Relaxed structures from a DFT study of an O vacancy near the interface of amorphous SiO2 on amorphous InGaZnO4 (model 2)

They can include metastable forms and reference structures, such as a clean host or a free molecule. Learned potentials proposed many of the starting structures, and made any amorphous part.

A reaction's end (Ga20H2In20O149Si35Zn20, charge +2), relaxed in r2SCAN:
246
Lattice="11 0 0 0 11 0 0 0 26.7144" pbc="T T T"
O 4.756 3.213 0.017
In 0.003 9.061 0.041
In 8.437 5.84 0.107
O 3.531 9.093 0.108
Zn 9.039 1.2 0.241
O 7.011 1.51 0.192
Zn 10.763 3.547 0.607
O 7.247 4.011 0.577
O 6.718 6.95 0.731
Zn 5.896 0.197 0.912
O 6.799 9.515 0.915
O 9.754 10.574 0.994
Ga 2.561 10.538 1.07
Zn 2.694 7.598 1.211
O 9.744 7.833 1.28
Zn 2.381 2.57 1.731
O 3.969 6.277 1.702
O 4.245 0.076 1.766
O 9.596 2.455 1.837
O 1.485 9.191 1.814
O 1.055 4.106 2.02
O 1.635 0.862 2.14
O 9.109 5.368 2.112
Zn 10.735 6.601 2.341
In 8.504 9.262 2.254
Zn 10.584 0.739 2.437
In 7.923 3.486 2.591
In 5.749 6.691 2.575
O 1.498 6.858 2.98
O 3.494 3.327 3.059
In 2.842 5.269 3.173
O 6.638 2.054 3.385
Ga 4.598 10.309 3.429
O 7.481 7.688 3.456
O 8.963 10.85 3.547
Ga 1.669 8.614 3.626
O 6.781 5.119 3.661
O 3.576 8.802 3.746
In 0.061 3.593 3.763
Ga 8.517 6.041 3.833
O 6.379 10.226 3.807
Zn 4.861 2.433 4.027
Zn 1.956 0.807 4.174
O 0.226 1.642 4.292
Ga 7.403 0.708 4.416
O 9.185 4.122 4.427
O 4.472 6.298 4.418
O 10.069 6.827 4.435
O 3.878 0.661 4.462
O 0.951 10.018 4.622
Zn 10.112 0.132 5.15
O 1.545 4.644 5.099
Zn 6.895 8.72 5.124
Ga 5.755 5.211 5.336
Ga 3.769 7.762 5.447
O 4.609 3.681 5.643
O 1.839 7.793 5.588
O 8.654 1.394 5.662
Ga 2.797 3.605 6.076
In 0.249 6.344 6.08
O 5.043 9.057 6.076
O 8.311 9.623 6.112
O 6.166 1.033 6.241
O 6.699 6.846 6.171
O 2.492 1.785 6.358
In 9.055 3.314 6.428
O 7.051 4.309 6.414
In 4.292 0.144 6.49
Ga 1.132 9.459 6.45
O 10.993 10.927 6.942
O 4.064 6.668 7.003
O 9.565 5.372 7.138
Zn 6.124 2.768 7.227
Zn 7.842 0.478 7.269
O 10.947 2.96 7.321
Ga 7.776 5.865 7.305
O 2.687 9.959 7.296
Ga 0.952 1.415 7.363
O 10.889 8.317 7.474
Ga 9.114 8.917 7.547
Zn 5.577 7.792 7.564
O 2.732 4.119 7.882
O 8.006 2.376 8.13
O 1.143 6.157 8.148
Ga 3.032 5.979 8.288
Zn 0.681 4.281 8.45
O 8.304 7.525 8.505
O 4.543 0.551 8.627
O 8.411 10.224 8.758
Zn 3.362 2.518 8.907
O 5.351 3.065 9.003
O 7.131 5.38 9.026
O 1.709 1.426 9.07
Ga 0.651 7.766 9.214
In 3.592 9.725 9.155
O 5.383 8.521 9.315
O 2.586 7.799 9.529
Ga 8.554 2.738 9.821
O 4.183 5.743 9.764
Ga 8.701 6.122 9.839
Ga 5.67 4.649 9.883
O 9.936 1.556 10.05
Zn 9.917 10.631 9.968
In 7.256 8.952 10.115
O 0.464 9.472 10.077
Ga 0.658 2.033 10.438
O 1.083 3.877 10.417
O 9.232 4.39 10.411
O 10.464 6.865 10.396
In 5.244 1.292 10.474
O 3.695 2.69 10.963
Ga 3.599 7.06 10.991
O 7.302 2.012 11.08
O 3.505 10.693 11.051
O 7.939 7.135 11.244
Zn 10.828 5.02 11.409
O 6.135 10.428 11.355
O 8.857 9.709 11.481
Ga 2.685 4.014 11.637
O 6.018 4.686 11.713
In 1.568 10.134 11.715
O 0.692 1.012 11.945
O 2.797 5.791 12.062
O 5.197 7.503 12.329
In 9.742 7.907 12.311
O 2.812 8.398 12.258
In 7.725 0.322 12.362
In 4.506 9.7 12.63
Zn 6.744 3.212 12.675
In 6.964 6.168 12.816
O 10.932 6.091 13.011
O 1.67 3.564 13.06
H 4.625 7.19 13.051
Zn 1.68 7.049 13.168
O 0.34 8.952 13.347
O 6.151 1.598 13.451
O 7.941 4.439 13.747
O 2.094 10.807 13.829
In 0.995 1.744 13.862
O 8.311 7.403 13.912
O 8.662 0.302 14.092
O 10.233 3.082 14.069
O 5.125 10.425 14.378
H 5.714 6.195 14.542
In 0.74 4.701 14.571
Si 1.013 9.85 14.56
Si 5.375 0.967 14.753
Si 8.974 3.757 14.812
O 3.983 1.803 14.98
O 1.793 6.432 15.15
O 10.971 10.958 15.183
O 3.966 7.812 15.284
Si 9.347 10.721 15.386
O 1.628 2.968 15.537
Si 8.152 7.905 15.457
O 9.161 9.134 15.63
Si 5.386 7.165 15.681
O 6.568 8.248 15.667
O 1.612 8.956 15.737
O 8.096 2.85 15.781
O 9.842 4.833 15.826
Si 3.157 2.716 16.035
Si 2.487 7.627 16.007
O 6.254 1.071 16.125
O 3.975 4.117 16.198
O 8.437 6.802 16.587
O 8.827 0.478 16.695
Si 7.662 1.597 16.718
O 5.309 6.245 16.978
Si 9.329 5.622 17.219
O 2.989 1.96 17.434
Si 4.731 4.798 17.46
O 2.726 7.511 17.578
O 5.971 3.941 17.963
O 8.481 4.61 18.103
O 10.513 6.227 18.115
O 0.678 0.842 18.338
O 7.638 2.083 18.25
Si 1.977 1.808 18.677
Si 7.363 3.606 18.704
O 3.682 4.937 18.652
O 1.416 3.229 19.207
Si 2.638 7.947 19.155
O 9.874 9.806 19.241
O 3.039 9.487 19.391
Si 10.851 0.093 19.537
O 1.149 7.579 19.625
Si 10.882 6.592 19.685
O 2.929 1.113 19.784
O 3.649 7.091 20.059
Si 3.829 5.498 20.174
O 9.939 1.179 20.338
O 7.343 3.748 20.292
O 9.735 7.466 20.43
Si 2.608 10.668 20.432
O 0.176 5.191 20.45
O 1.01 10.565 20.55
Si 1.291 4.012 20.629
Si 9.317 9.029 20.604
O 5.293 5.276 20.738
O 2.686 4.745 21.02
O 7.729 9.079 20.967
Si 6.458 4.443 21.461
Si 9.415 0.632 21.785
O 1.005 2.89 21.758
O 9.869 10.025 21.816
O 7.794 0.575 21.878
O 3.252 10.629 21.882
Si 7.257 10.053 22.213
O 5.764 3.271 22.313
O 7.323 5.47 22.315
O 5.667 9.919 22.297
O 10.063 1.557 22.932
Si 4.406 10.638 22.993
Si 0.487 2.301 23.17
O 9.629 5.024 23.414
O 8.803 7.435 23.367
O 4.891 1.094 23.494
Si 8.266 5.908 23.549
Si 5.272 2.641 23.689
O 7.866 9.78 23.699
O 1.4 1.254 24.033
O 3.913 3.365 24.246
O 0.496 3.516 24.219
O 0.955 6.038 24.294
O 3.823 9.86 24.272
Si 8.88 8.704 24.373
Si 10.792 4.925 24.503
O 6.441 2.882 24.8
O 3.258 7.317 24.84
O 10.327 9.196 24.82
O 7.579 5.675 24.963
Si 4.006 8.672 25.337
Si 2.061 6.386 25.419
O 5.601 8.4 25.433
Si 1.201 1.292 25.656
Si 3.449 3.544 25.776
O 8.176 8.243 25.794
O 2.723 4.969 25.982
O 10.255 4.937 26.059
O 10.784 1.867 26.198
O 2.377 2.368 26.301
O 1.516 10.826 26.259
Si 6.371 2.968 26.419
Si 6.747 8.297 26.536
O 1.308 7.184 26.611

A reaction's end (Ga20H2In20O149Si35Zn20, charge +2), relaxed in r2SCAN:
246
Lattice="11 0 0 0 11 0 0 0 26.7144" pbc="T T T"
O 4.775 3.231 0.023
In 0.018 9.073 0.022
In 8.469 5.872 0.119
O 3.539 9.09 0.111
Zn 9.063 1.217 0.247
O 7.031 1.533 0.206
Zn 10.788 3.564 0.613
O 7.269 4.038 0.591
O 6.731 6.968 0.722
Zn 5.92 0.221 0.931
O 6.82 9.536 0.902
O 9.778 10.584 0.979
Ga 2.579 10.538 1.075
Zn 2.709 7.592 1.217
O 9.757 7.835 1.253
Zn 2.412 2.569 1.736
O 4 6.275 1.693
O 4.266 0.074 1.772
O 9.624 2.46 1.829
O 1.492 9.196 1.812
O 1.093 4.104 2.018
O 1.664 0.865 2.142
O 9.155 5.38 2.113
In 8.527 9.281 2.24
Zn 10.766 6.63 2.338
Zn 10.62 0.748 2.438
In 7.968 3.501 2.599
In 5.78 6.693 2.574
O 1.536 6.862 2.965
O 3.533 3.324 3.057
In 2.884 5.27 3.173
O 6.686 2.068 3.396
O 7.527 7.697 3.436
Ga 4.646 10.304 3.436
O 9.021 10.86 3.538
Ga 1.71 8.621 3.624
O 6.832 5.128 3.657
O 3.621 8.791 3.709
In 0.119 3.61 3.779
Ga 8.565 6.056 3.839
O 6.442 10.245 3.769
Zn 4.902 2.432 4.028
Zn 2.011 0.825 4.187
O 0.276 1.656 4.295
Ga 7.46 0.72 4.417
O 9.236 4.134 4.428
O 4.518 6.289 4.409
O 10.12 6.838 4.442
O 3.937 0.655 4.475
O 1.013 10.032 4.627
Zn 10.17 0.129 5.147
O 1.605 4.659 5.103
Zn 6.966 8.738 5.098
Ga 5.811 5.205 5.332
Ga 3.82 7.759 5.428
O 4.667 3.682 5.636
O 1.896 7.8 5.565
O 8.716 1.403 5.66
O 5.103 9.067 5.997
Ga 2.862 3.623 6.088
In 0.315 6.362 6.094
O 6.768 6.841 6.13
O 8.397 9.619 6.087
O 6.238 1.016 6.263
O 2.542 1.799 6.34
In 9.123 3.325 6.43
O 7.109 4.305 6.417
In 4.357 0.14 6.511
Ga 1.208 9.472 6.454
O 0.06 10.939 6.942
O 4.131 6.684 6.996
O 9.632 5.386 7.138
Zn 6.208 2.753 7.246
Zn 7.932 0.478 7.274
O 0.014 2.988 7.33
Ga 7.837 5.877 7.284
O 2.771 9.932 7.303
Ga 1.008 1.437 7.351
Zn 5.656 7.823 7.496
O 10.992 8.332 7.49
Ga 9.211 8.921 7.523
O 2.822 4.131 7.893
O 8.101 2.377 8.135
O 1.245 6.182 8.158
Ga 3.133 6.011 8.325
Zn 0.793 4.296 8.454
O 8.393 7.525 8.458
O 4.545 0.595 8.652
O 8.539 10.229 8.739
Zn 3.444 2.498 8.895
O 5.44 3.042 9.02
O 7.221 5.391 9.012
O 1.761 1.434 9.053
Ga 0.797 7.791 9.245
O 5.512 8.647 9.174
In 3.653 9.73 9.188
O 2.727 7.786 9.605
Ga 8.649 2.755 9.822
Ga 5.751 4.647 9.838
O 4.271 5.737 9.782
Ga 8.831 6.135 9.769
Zn 10.065 10.615 9.931
O 10.002 1.547 10.116
In 7.333 8.969 10.084
O 0.631 9.497 10.111
Ga 0.741 2.03 10.438
O 1.159 3.879 10.423
O 9.338 4.412 10.376
O 10.582 6.881 10.383
In 5.272 1.282 10.545
O 3.721 2.678 10.966
O 7.405 2.074 11.104
Ga 3.792 7.044 11.107
O 3.631 10.659 11.114
O 8.085 7.16 11.174
O 6.271 10.473 11.305
Zn 10.917 5.047 11.387
O 8.974 9.735 11.446
Ga 2.742 4.015 11.647
O 6.051 4.684 11.672
In 1.699 10.134 11.824
O 0.824 1.021 11.95
O 2.873 5.779 12.094
O 5.358 7.593 12.092
In 7.88 0.373 12.271
In 9.802 7.916 12.272
O 2.861 8.414 12.37
In 6.923 6.265 12.633
In 4.732 9.554 12.586
Zn 6.764 3.242 12.681
O 10.984 6.12 13.006
O 1.69 3.603 13.075
Zn 1.756 7.051 13.159
O 6.04 1.633 13.339
O 0.294 8.969 13.363
O 7.869 4.493 13.788
In 0.999 1.797 13.863
O 8.261 7.361 13.886
O 10.189 3.108 14.009
H 4.717 6.045 13.983
O 1.921 10.865 14.036
O 8.202 10.926 14.17
O 4.983 10.476 14.355
In 0.714 4.749 14.545
H 5.007 5.575 14.501
Si 5.259 1.026 14.64
Si 0.788 9.889 14.63
Si 8.941 3.779 14.784
O 3.86 1.879 14.874
O 10.65 10.941 15.15
O 1.8 6.472 15.192
Si 8.068 7.777 15.432
Si 9.076 10.584 15.437
O 3.749 8.156 15.48
O 6.448 8.193 15.522
O 1.559 3.053 15.573
O 8.137 2.806 15.762
O 9.824 4.857 15.8
O 9.03 8.995 15.791
O 1.264 8.974 15.87
O 6.086 1.227 16.044
Si 3.096 2.742 16.008
Si 5.101 7.57 15.992
Si 2.238 7.725 16.106
O 3.966 4.116 16.22
O 8.218 6.651 16.575
O 8.551 0.379 16.723
Si 7.516 1.617 16.677
O 5.107 6.349 16.944
Si 9.287 5.6 17.205
O 2.943 1.941 17.387
Si 4.68 4.833 17.47
O 2.556 7.541 17.658
O 6.062 4.204 17.895
O 8.604 4.512 18.141
O 10.429 6.331 18.074
O 7.45 2.113 18.209
O 0.639 0.831 18.334
Si 1.942 1.8 18.644
Si 7.353 3.644 18.689
O 3.675 4.912 18.691
O 1.385 3.226 19.172
Si 2.533 7.955 19.247
O 9.866 9.795 19.249
Si 10.812 0.105 19.548
O 2.967 9.485 19.47
O 2.91 1.119 19.747
Si 10.782 6.593 19.679
O 1.062 7.567 19.742
O 3.6 7.084 20.065
Si 3.769 5.492 20.217
O 9.87 1.182 20.326
O 7.277 3.79 20.27
O 0.068 5.155 20.375
O 9.627 7.456 20.42
Si 2.568 10.717 20.469
Si 1.207 4.001 20.594
Si 9.263 9.034 20.602
O 0.969 10.638 20.594
O 5.212 5.271 20.829
O 2.579 4.768 21.011
O 7.673 9.111 20.951
Si 6.426 4.447 21.486
O 0.941 2.874 21.72
Si 9.373 0.638 21.787
O 9.822 10.027 21.81
O 7.753 0.593 21.887
O 3.229 10.722 21.91
Si 7.217 10.071 22.218
O 5.787 3.237 22.322
O 7.309 5.469 22.326
O 5.626 9.937 22.296
O 10.04 1.548 22.933
Si 4.385 10.664 23.021
Si 0.465 2.297 23.159
O 8.783 7.456 23.345
O 9.638 5.055 23.4
O 4.904 1.094 23.559
Si 8.267 5.924 23.55
Si 5.295 2.644 23.718
O 7.841 9.789 23.693
O 1.394 1.262 24.019
O 3.939 3.389 24.25
O 0.49 3.526 24.186
O 0.97 6.042 24.286
O 3.793 9.854 24.271
Si 8.873 8.72 24.36
Si 10.799 4.936 24.493
O 6.468 2.906 24.815
O 3.276 7.311 24.839
O 10.323 9.209 24.798
O 7.602 5.69 24.973
Si 4.01 8.672 25.341
Si 2.071 6.39 25.418
O 5.609 8.423 25.425
Si 1.218 1.3 25.65
Si 3.467 3.555 25.781
O 8.181 8.258 25.781
O 10.27 4.942 26.049
O 2.727 4.972 25.984
O 10.806 1.885 26.189
O 2.401 2.369 26.287
O 1.535 10.835 26.253
Si 6.394 2.992 26.437
Si 6.755 8.316 26.53
O 1.32 7.196 26.603

A reaction's end (Ga20H2In20O149Si35Zn20, charge +2), relaxed in HSE06:
246
Lattice="11 0 0 0 11 0 0 0 26.7144" pbc="T T T"
O 4.742 3.191 0
In 8.372 5.724 0.056
In 0.014 9.073 0.051
O 3.551 9.11 0.078
Zn 9.023 1.189 0.207
O 6.973 1.455 0.164
Zn 10.745 3.539 0.612
O 7.227 3.946 0.568
O 6.738 6.904 0.721
Zn 5.882 0.112 0.868
O 6.828 9.462 0.918
O 9.761 10.588 0.982
Ga 2.572 10.554 1.061
Zn 2.727 7.617 1.193
O 9.818 7.899 1.347
Zn 2.368 2.609 1.73
O 4.007 6.315 1.727
O 4.254 0.051 1.774
O 9.547 2.438 1.783
O 1.525 9.199 1.807
O 1.018 4.113 2.037
O 1.648 0.884 2.12
O 9.086 5.376 2.069
Zn 10.767 6.571 2.307
In 8.541 9.274 2.254
Zn 10.579 0.778 2.411
In 7.942 3.485 2.602
In 5.787 6.702 2.581
O 1.528 6.86 2.977
O 3.489 3.368 3.054
In 2.889 5.31 3.191
O 6.645 2.09 3.415
O 7.497 7.703 3.453
Ga 4.598 10.325 3.452
O 8.963 10.861 3.542
Ga 1.682 8.617 3.617
O 6.806 5.138 3.666
In 0.115 3.625 3.822
Ga 8.538 6.053 3.799
O 3.579 8.821 3.769
O 6.377 10.251 3.824
Zn 4.852 2.458 4.029
Zn 1.952 0.787 4.138
O 0.239 1.659 4.267
Ga 7.414 0.724 4.403
O 9.209 4.105 4.402
O 4.496 6.322 4.429
O 10.099 6.784 4.417
O 3.873 0.679 4.475
O 0.962 10.015 4.611
Zn 10.121 0.159 5.14
O 1.565 4.665 5.123
Zn 6.904 8.739 5.126
Ga 5.782 5.23 5.338
Ga 3.772 7.782 5.455
O 4.618 3.721 5.637
O 1.836 7.805 5.594
O 8.648 1.405 5.662
Ga 2.822 3.636 6.101
In 0.253 6.367 6.089
O 5.047 9.077 6.075
O 8.32 9.625 6.128
O 6.702 6.847 6.185
O 6.157 1.046 6.28
O 2.52 1.824 6.391
In 9.057 3.325 6.418
O 7.069 4.316 6.419
Ga 1.147 9.475 6.446
In 4.294 0.164 6.503
O 0.023 10.951 6.916
O 4.048 6.706 7.016
O 9.568 5.387 7.108
Zn 7.846 0.48 7.266
Zn 6.149 2.781 7.254
O 10.951 2.984 7.302
Ga 7.787 5.872 7.311
O 2.704 9.969 7.302
Ga 0.961 1.444 7.353
O 10.9 8.345 7.488
Zn 5.578 7.809 7.558
Ga 9.119 8.921 7.561
O 2.745 4.151 7.902
O 8.03 2.388 8.137
O 1.14 6.175 8.16
Ga 3.03 6.013 8.303
Zn 0.702 4.286 8.453
O 8.315 7.528 8.512
O 4.515 0.582 8.652
O 8.418 10.222 8.769
Zn 3.359 2.521 8.909
O 5.362 3.085 9.025
O 7.126 5.402 9.028
O 1.684 1.456 9.067
Ga 0.643 7.781 9.23
In 3.6 9.736 9.159
O 5.403 8.575 9.294
O 2.58 7.818 9.549
Ga 8.548 2.744 9.835
O 4.195 5.786 9.769
Ga 5.667 4.675 9.891
Ga 8.687 6.139 9.853
Zn 9.903 10.636 10.002
O 9.921 1.562 10.091
In 7.254 8.971 10.119
O 0.448 9.473 10.113
Ga 0.646 2.032 10.447
O 1.067 3.874 10.434
O 9.214 4.404 10.413
O 10.45 6.88 10.41
In 5.245 1.316 10.475
O 3.698 2.7 10.969
Ga 3.572 7.061 11.013
O 7.294 2.015 11.094
O 3.484 10.669 11.055
O 7.927 7.149 11.255
Zn 10.81 5.03 11.411
O 6.118 10.452 11.353
O 8.822 9.711 11.497
Ga 2.663 3.999 11.65
O 6.023 4.701 11.719
In 1.563 10.129 11.734
O 0.71 1.014 11.95
O 2.772 5.779 12.054
O 5.185 7.508 12.335
In 9.724 7.913 12.321
O 2.804 8.394 12.282
In 7.696 0.326 12.377
In 4.503 9.699 12.615
Zn 6.733 3.221 12.689
In 6.957 6.174 12.82
O 10.916 6.089 13.022
O 1.66 3.558 13.079
H 4.622 7.213 13.066
Zn 1.666 7.037 13.178
O 0.316 8.953 13.346
O 6.136 1.603 13.459
O 7.927 4.438 13.768
O 2.049 10.812 13.85
In 0.982 1.742 13.867
O 8.289 7.4 13.92
O 8.625 0.251 14.102
O 10.222 3.08 14.077
O 5.095 10.432 14.36
H 5.686 6.195 14.542
In 0.724 4.692 14.577
Si 0.978 9.843 14.569
Si 5.355 0.965 14.751
Si 8.963 3.749 14.822
O 3.97 1.807 14.983
O 1.782 6.415 15.152
O 10.931 10.935 15.198
O 3.946 7.803 15.288
Si 9.313 10.692 15.399
O 1.614 2.958 15.538
Si 8.129 7.886 15.468
Si 5.364 7.158 15.686
O 6.549 8.235 15.678
O 1.587 8.937 15.729
O 9.138 9.107 15.652
O 8.094 2.825 15.78
O 9.83 4.819 15.834
Si 3.139 2.708 16.04
Si 2.469 7.615 16.002
O 6.233 1.062 16.12
O 3.948 4.112 16.209
O 8.413 6.775 16.586
O 8.79 0.451 16.702
Si 7.64 1.58 16.715
O 5.286 6.236 16.975
Si 9.312 5.606 17.223
O 2.978 1.948 17.433
Si 4.719 4.79 17.46
O 2.708 7.496 17.57
O 5.968 3.937 17.934
O 8.475 4.588 18.103
O 10.49 6.22 18.117
O 7.612 2.069 18.244
O 0.682 0.837 18.349
Si 1.982 1.796 18.684
Si 7.346 3.592 18.69
O 3.693 4.926 18.668
Si 2.629 7.936 19.142
O 1.431 3.217 19.219
O 9.888 9.799 19.242
O 3.027 9.476 19.363
Si 10.86 0.083 19.544
O 1.145 7.561 19.612
Si 10.877 6.582 19.679
O 2.94 1.095 19.779
O 3.643 7.092 20.049
Si 3.827 5.503 20.181
O 9.946 1.167 20.34
O 7.311 3.739 20.273
O 0.176 5.181 20.437
O 9.744 7.462 20.431
Si 2.616 10.648 20.417
Si 1.295 4.011 20.63
Si 9.332 9.024 20.601
O 1.02 10.557 20.552
O 5.284 5.294 20.759
O 2.681 4.755 21.023
O 7.747 9.074 20.962
Si 6.458 4.451 21.449
Si 9.429 0.622 21.787
O 1.008 2.897 21.761
O 9.882 10.018 21.812
O 7.813 0.561 21.891
O 3.274 10.579 21.857
Si 7.285 10.038 22.215
O 5.778 3.289 22.317
O 7.358 5.476 22.265
O 5.696 9.909 22.287
O 10.074 1.552 22.927
Si 4.428 10.623 22.964
Si 0.492 2.303 23.168
O 4.883 1.094 23.437
O 9.638 5.017 23.408
O 8.824 7.42 23.365
Si 8.275 5.898 23.518
Si 5.268 2.631 23.67
O 7.886 9.754 23.701
O 1.404 1.26 24.029
O 3.912 3.351 24.229
O 0.496 3.516 24.216
O 0.958 6.032 24.3
O 3.871 9.853 24.256
Si 8.898 8.679 24.378
Si 10.794 4.922 24.501
O 6.427 2.843 24.792
O 3.265 7.322 24.819
O 10.335 9.176 24.837
O 7.552 5.647 24.908
Si 4.03 8.665 25.321
Si 2.075 6.391 25.408
O 5.618 8.37 25.445
Si 1.202 1.304 25.649
Si 3.449 3.542 25.754
O 8.197 8.195 25.79
O 10.238 4.931 26.047
O 2.753 4.979 25.96
O 10.785 1.868 26.183
O 2.364 2.39 26.29
O 1.528 10.843 26.254
Si 6.346 2.911 26.408
Si 6.774 8.252 26.534
O 1.336 7.185 26.604

A reaction's end (Ga20H2In20O149Si35Zn20, charge +2), relaxed in HSE06:
246
Lattice="11 0 0 0 11 0 0 0 26.7144" pbc="T T T"
O 4.766 3.204 0.006
In 0.031 9.081 0.032
In 8.41 5.757 0.072
O 3.56 9.102 0.081
Zn 9.052 1.204 0.215
O 7.001 1.478 0.18
Zn 10.777 3.552 0.617
O 7.254 3.973 0.582
O 6.754 6.921 0.714
Zn 5.912 0.136 0.889
O 6.854 9.482 0.905
O 9.789 10.595 0.97
Ga 2.594 10.549 1.066
Zn 2.741 7.608 1.2
O 9.827 7.894 1.314
Zn 2.404 2.603 1.736
O 4.038 6.31 1.717
O 4.279 0.046 1.778
O 9.583 2.443 1.781
O 1.535 9.2 1.806
O 1.062 4.107 2.032
O 1.681 0.882 2.122
O 9.134 5.386 2.071
In 8.568 9.287 2.241
Zn 10.797 6.602 2.31
Zn 10.618 0.781 2.413
In 7.987 3.496 2.61
In 5.818 6.702 2.58
O 1.566 6.863 2.963
O 3.531 3.361 3.053
In 2.93 5.306 3.189
O 6.694 2.097 3.421
O 7.542 7.708 3.434
Ga 4.648 10.317 3.456
O 9.021 10.867 3.534
Ga 1.727 8.62 3.617
O 6.856 5.143 3.66
O 3.626 8.808 3.736
In 0.169 3.635 3.829
Ga 8.585 6.064 3.804
O 6.439 10.264 3.789
Zn 4.896 2.453 4.031
Zn 2.009 0.803 4.152
O 0.289 1.669 4.269
Ga 7.472 0.732 4.402
O 9.26 4.116 4.402
O 4.542 6.311 4.42
O 10.147 6.798 4.422
O 3.933 0.67 4.484
O 1.023 10.027 4.616
Zn 10.178 0.154 5.138
O 1.624 4.677 5.12
Zn 6.973 8.753 5.103
Ga 5.837 5.222 5.333
Ga 3.826 7.777 5.439
O 4.676 3.72 5.628
O 1.894 7.809 5.573
O 8.71 1.411 5.658
O 5.107 9.083 6.008
Ga 2.884 3.651 6.104
In 0.319 6.381 6.096
O 6.767 6.84 6.145
O 8.402 9.623 6.106
O 6.227 1.03 6.296
O 2.569 1.835 6.366
In 9.124 3.332 6.419
O 7.128 4.31 6.419
In 4.359 0.157 6.52
Ga 1.221 9.487 6.45
O 0.088 10.963 6.916
O 4.113 6.719 7.011
O 9.637 5.395 7.102
Zn 7.932 0.478 7.269
Ga 1.019 1.463 7.339
Zn 6.233 2.764 7.27
O 0.02 3.007 7.304
Ga 7.85 5.881 7.286
O 2.782 9.947 7.309
Zn 5.654 7.832 7.5
O -0.001 8.36 7.502
Ga 9.215 8.924 7.537
O 2.829 4.162 7.904
O 8.12 2.386 8.142
O 1.236 6.199 8.168
Ga 3.123 6.041 8.337
Zn 0.802 4.302 8.45
O 8.404 7.521 8.455
O 4.534 0.607 8.67
O 8.538 10.223 8.751
Zn 3.438 2.514 8.897
O 1.745 1.468 9.047
O 5.443 3.059 9.037
O 7.208 5.412 9.011
O 5.522 8.674 9.176
In 3.664 9.736 9.189
Ga 0.782 7.805 9.257
O 2.714 7.807 9.619
Ga 8.639 2.757 9.837
Ga 5.743 4.669 9.845
O 4.273 5.77 9.785
Ga 8.807 6.152 9.782
Zn 10.036 10.629 9.974
O 9.997 1.561 10.138
In 7.324 9 10.091
O 0.592 9.493 10.149
Ga 0.735 2.036 10.441
O 1.143 3.884 10.433
O 9.31 4.426 10.379
O 10.56 6.894 10.393
In 5.26 1.298 10.54
O 3.726 2.697 10.971
O 7.394 2.069 11.119
Ga 3.772 7.052 11.119
O 3.605 10.644 11.111
O 8.066 7.189 11.177
O 6.236 10.492 11.309
Zn 10.893 5.056 11.386
O 8.927 9.749 11.472
Ga 2.721 4.014 11.654
O 6.062 4.705 11.678
In 1.683 10.134 11.83
O 0.845 1.031 11.95
O 2.863 5.777 12.09
O 5.328 7.602 12.117
In 7.821 0.373 12.306
In 9.787 7.931 12.272
O 2.838 8.42 12.382
In 6.907 6.29 12.625
In 4.702 9.563 12.585
Zn 6.763 3.256 12.69
O 10.971 6.124 13.011
O 1.68 3.609 13.086
Zn 1.744 7.041 13.162
O 6.037 1.644 13.359
O 0.265 8.985 13.36
O 7.862 4.479 13.815
In 0.993 1.806 13.86
O 8.24 7.349 13.885
O 10.189 3.11 14.019
O 1.879 10.877 14.047
H 4.729 6.2 14.081
O 8.194 10.928 14.186
O 4.966 10.489 14.341
In 0.696 4.748 14.547
Si 5.251 1.031 14.65
H 4.959 5.681 14.587
Si 0.759 9.888 14.634
Si 8.936 3.762 14.799
O 3.86 1.892 14.888
O 1.788 6.464 15.186
O 10.621 10.918 15.179
Si 8.045 7.754 15.432
O 3.737 8.145 15.5
O 6.426 8.153 15.524
Si 9.05 10.564 15.453
O 1.552 3.052 15.565
O 8.155 2.768 15.77
O 9.817 4.84 15.812
O 8.997 8.975 15.791
O 1.252 8.961 15.855
Si 3.083 2.75 16.013
Si 5.08 7.533 15.993
O 6.077 1.218 16.051
Si 2.221 7.715 16.101
O 3.933 4.134 16.23
O 8.21 6.632 16.571
O 8.518 0.343 16.744
Si 7.507 1.595 16.685
O 5.083 6.349 16.987
Si 9.277 5.586 17.209
O 2.934 1.948 17.389
Si 4.673 4.821 17.48
O 2.521 7.515 17.651
O 6.066 4.178 17.835
O 8.593 4.501 18.143
O 10.414 6.318 18.079
O 7.443 2.099 18.212
O 0.645 0.832 18.345
Si 1.948 1.795 18.652
Si 7.336 3.634 18.669
O 3.711 4.87 18.732
O 1.4 3.217 19.19
Si 2.521 7.939 19.233
O 9.882 9.791 19.248
O 2.955 9.468 19.441
Si 10.823 0.098 19.553
O 2.925 1.098 19.735
Si 10.777 6.58 19.677
O 1.059 7.547 19.742
O 3.595 7.077 20.044
O 7.222 3.796 20.24
Si 3.767 5.492 20.239
O 9.88 1.17 20.33
O 0.062 5.142 20.37
O 9.632 7.452 20.416
Si 2.578 10.695 20.451
Si 1.207 4 20.601
Si 9.278 9.03 20.595
O 0.983 10.631 20.593
O 5.192 5.301 20.892
O 7.692 9.106 20.942
O 2.565 4.782 21.022
Si 6.423 4.456 21.483
O 0.942 2.878 21.727
Si 9.389 0.625 21.789
O 9.836 10.018 21.804
O 7.774 0.576 21.899
O 3.254 10.676 21.881
Si 7.245 10.052 22.217
O 5.809 3.243 22.326
O 7.353 5.466 22.279
O 5.656 9.92 22.283
O 10.051 1.539 22.931
Si 4.409 10.643 22.992
Si 0.47 2.295 23.16
O 8.808 7.438 23.343
O 9.654 5.046 23.395
O 4.904 1.085 23.511
Si 8.283 5.91 23.522
Si 5.298 2.627 23.701
O 7.862 9.759 23.692
O 1.399 1.262 24.015
O 3.944 3.369 24.233
O 0.494 3.52 24.188
O 3.838 9.836 24.25
O 0.981 6.031 24.292
Si 8.893 8.693 24.363
Si 10.807 4.931 24.493
O 6.461 2.864 24.809
O 3.292 7.308 24.82
O 10.333 9.19 24.814
O 7.582 5.657 24.921
Si 4.037 8.661 25.325
Si 2.092 6.388 25.407
O 5.63 8.394 25.436
Si 1.222 1.306 25.643
Si 3.472 3.547 25.759
O 8.204 8.207 25.776
O 10.259 4.934 26.039
O 2.76 4.975 25.965
O 10.811 1.881 26.176
O 1.549 10.845 26.248
O 2.394 2.384 26.274
Si 6.375 2.934 26.428
Si 6.786 8.27 26.528
O 1.352 7.193 26.595
